Relaxed structures: Al0.6875Ga0.3125P/In0.1875Al0.1875Ga0.625P on Al0.625Ga0.375P(001)

Each layer is strained to the substrate's lattice, and an alloy is one quasirandom cell.

Bulk Al0.6875Ga0.3125P, strained in its (001) plane (11 Al, 5 Ga and 16 P atoms), relaxed in r2SCAN+rVV10:
32
Lattice="7.7117 0 0 0 7.7117 0 0 0 10.9117" pbc="T T T"
Ga 3.857 -0.001 0.676
Al 7.71 0 0.676
Al 3.858 3.855 0.68
Al 7.71 3.856 0.678
P 1.929 0 2.043
P 1.928 3.856 2.042
P 5.784 3.857 2.044
P 5.783 7.711 2.045
Al 1.93 1.929 3.41
Al 5.782 1.929 3.41
Al 1.93 5.783 3.41
Al 5.782 5.783 3.41
P 0 1.927 4.776
P 3.856 1.927 4.778
P 3.857 5.785 4.776
P 7.711 5.785 4.774
Al 0.001 3.858 6.14
Ga 3.857 3.857 6.143
Al 0 7.71 6.143
Al 3.855 7.71 6.144
P 1.928 0 7.503
P 5.783 0 7.503
P 1.929 3.855 7.505
P 5.784 3.856 7.504
Al 1.929 1.926 8.866
Ga 5.781 1.927 8.866
Ga 1.929 5.785 8.866
Ga 5.781 5.785 8.866
P 0 1.929 10.227
P 3.855 1.929 10.229
P 3.856 5.782 10.229
P 7.711 5.783 10.227

Bulk In0.1875Al0.1875Ga0.625P, strained in its (001) plane (3 Al, 10 Ga, 3 In and 16 P atoms), relaxed in r2SCAN+rVV10:
32
Lattice="7.7117 0 0 0 7.7117 0 0 0 11.1797" pbc="T T T"
Ga 3.873 3.868 0.676
Ga 7.683 3.872 0.664
Ga 3.883 7.696 0.684
In 7.692 7.702 0.676
P 1.931 3.949 1.979
P 5.766 3.857 2.076
P 2.027 7.616 2.095
P 5.695 0.004 2.186
In 1.96 1.963 3.492
Ga 5.746 1.962 3.501
Al 1.961 5.746 3.486
Ga 5.751 5.754 3.496
P 0.002 5.689 4.802
P 7.615 2.021 4.892
P 3.856 5.769 4.916
P 3.947 1.934 5.003
Ga 3.872 3.871 6.312
Ga 7.687 3.876 6.304
Ga 3.881 7.691 6.324
In 7.703 7.69 6.312
P 1.936 3.857 7.658
P 5.768 3.871 7.688
P 2.028 7.711 7.774
P 5.699 7.702 7.796
Al 1.959 1.962 9.08
Ga 5.75 1.962 9.087
Al 1.962 5.751 9.078
Ga 5.752 5.754 9.087
P 7.709 2.022 10.393
P 7.702 5.693 10.372
P 3.857 1.939 10.505
P 3.87 5.771 10.484

A superlattice of the two layers (22 Al, 21 Ga, 5 In and 48 P atoms), relaxed in r2SCAN:
96
Lattice="7.7117 0 0 0 7.7117 0 0 0 33.1372" pbc="T T T"
Al 3.875 3.873 0.711
Al 7.689 3.876 0.667
Ga 3.877 7.687 0.671
Al 7.691 7.689 0.665
P 1.916 3.858 2.026
P 1.926 7.707 2.016
P 5.793 3.875 2.07
P 5.786 7.689 2.058
Al 1.926 1.925 3.388
Al 5.784 1.925 3.401
Al 1.926 5.784 3.395
Al 5.784 5.784 3.437
P 0.003 1.924 4.762
P 3.852 1.926 4.76
P 0.009 5.786 4.776
P 3.845 5.784 4.773
Al 0.003 0.001 6.131
Al 3.851 0.001 6.131
Al 0.003 3.854 6.128
Ga 3.852 3.854 6.134
P 1.926 0.002 7.489
P 5.784 0 7.484
P 1.926 3.854 7.496
P 5.785 3.855 7.49
Al 1.925 1.923 8.85
Ga 5.783 1.924 8.85
Ga 1.926 5.788 8.852
Ga 5.784 5.788 8.851
P 0.002 1.928 10.214
P 3.853 1.921 10.201
P 0 5.784 10.22
P 3.855 5.79 10.207
Al 3.855 3.852 11.545
Al 0.002 0.004 11.579
Ga 3.854 0.003 11.575
Al 0.003 3.853 11.578
P 5.784 0.009 12.941
P 5.764 3.848 12.91
P 1.95 3.853 12.925
P 1.928 0.004 12.956
Al 1.948 1.943 14.315
Al 5.767 1.942 14.304
Al 1.949 5.771 14.303
Al 5.768 5.771 14.265
P 7.708 2.023 15.628
P 7.694 5.695 15.59
P 3.863 1.917 15.709
P 3.881 5.795 15.67
Ga 3.876 3.874 17.035
Ga 7.686 3.877 17.067
Ga 3.883 7.693 17.084
In 7.691 7.698 17.08
P 1.944 3.954 18.361
P 5.758 3.859 18.462
P 2.028 7.612 18.49
P 5.692 0.003 18.585
In 1.963 1.967 19.875
Ga 5.741 1.965 19.891
Al 1.965 5.743 19.875
Ga 5.747 5.752 19.889
P 0.004 5.687 21.187
P 7.616 2.023 21.274
P 3.855 5.769 21.308
P 3.944 1.934 21.392
Ga 3.873 3.871 22.699
Ga 7.688 3.874 22.687
Ga 3.882 7.692 22.712
In 7.706 7.69 22.695
P 1.937 3.857 24.039
P 5.769 3.871 24.07
P 2.03 0 24.16
P 5.7 7.702 24.181
Al 1.962 1.965 25.46
Ga 5.748 1.965 25.469
Al 1.964 5.748 25.458
Ga 5.75 5.752 25.47
P 7.704 5.692 26.745
P 0 2.026 26.765
P 3.856 1.947 26.888
P 3.868 5.762 26.868
Ga 7.687 3.873 28.214
Ga 3.882 7.697 28.23
In 7.693 7.704 28.219
Ga 3.875 3.868 28.258
P 1.914 3.949 29.552
P 5.788 3.855 29.644
P 2.027 7.617 29.633
P 5.695 0.004 29.721
In 1.937 1.948 31.049
Al 1.941 5.764 31.036
Ga 5.765 5.768 31.044
Ga 5.761 1.945 31.053
P 3.852 5.756 32.431
P 7.711 5.782 32.397
P 3.946 1.945 32.526
P 7.609 1.927 32.494
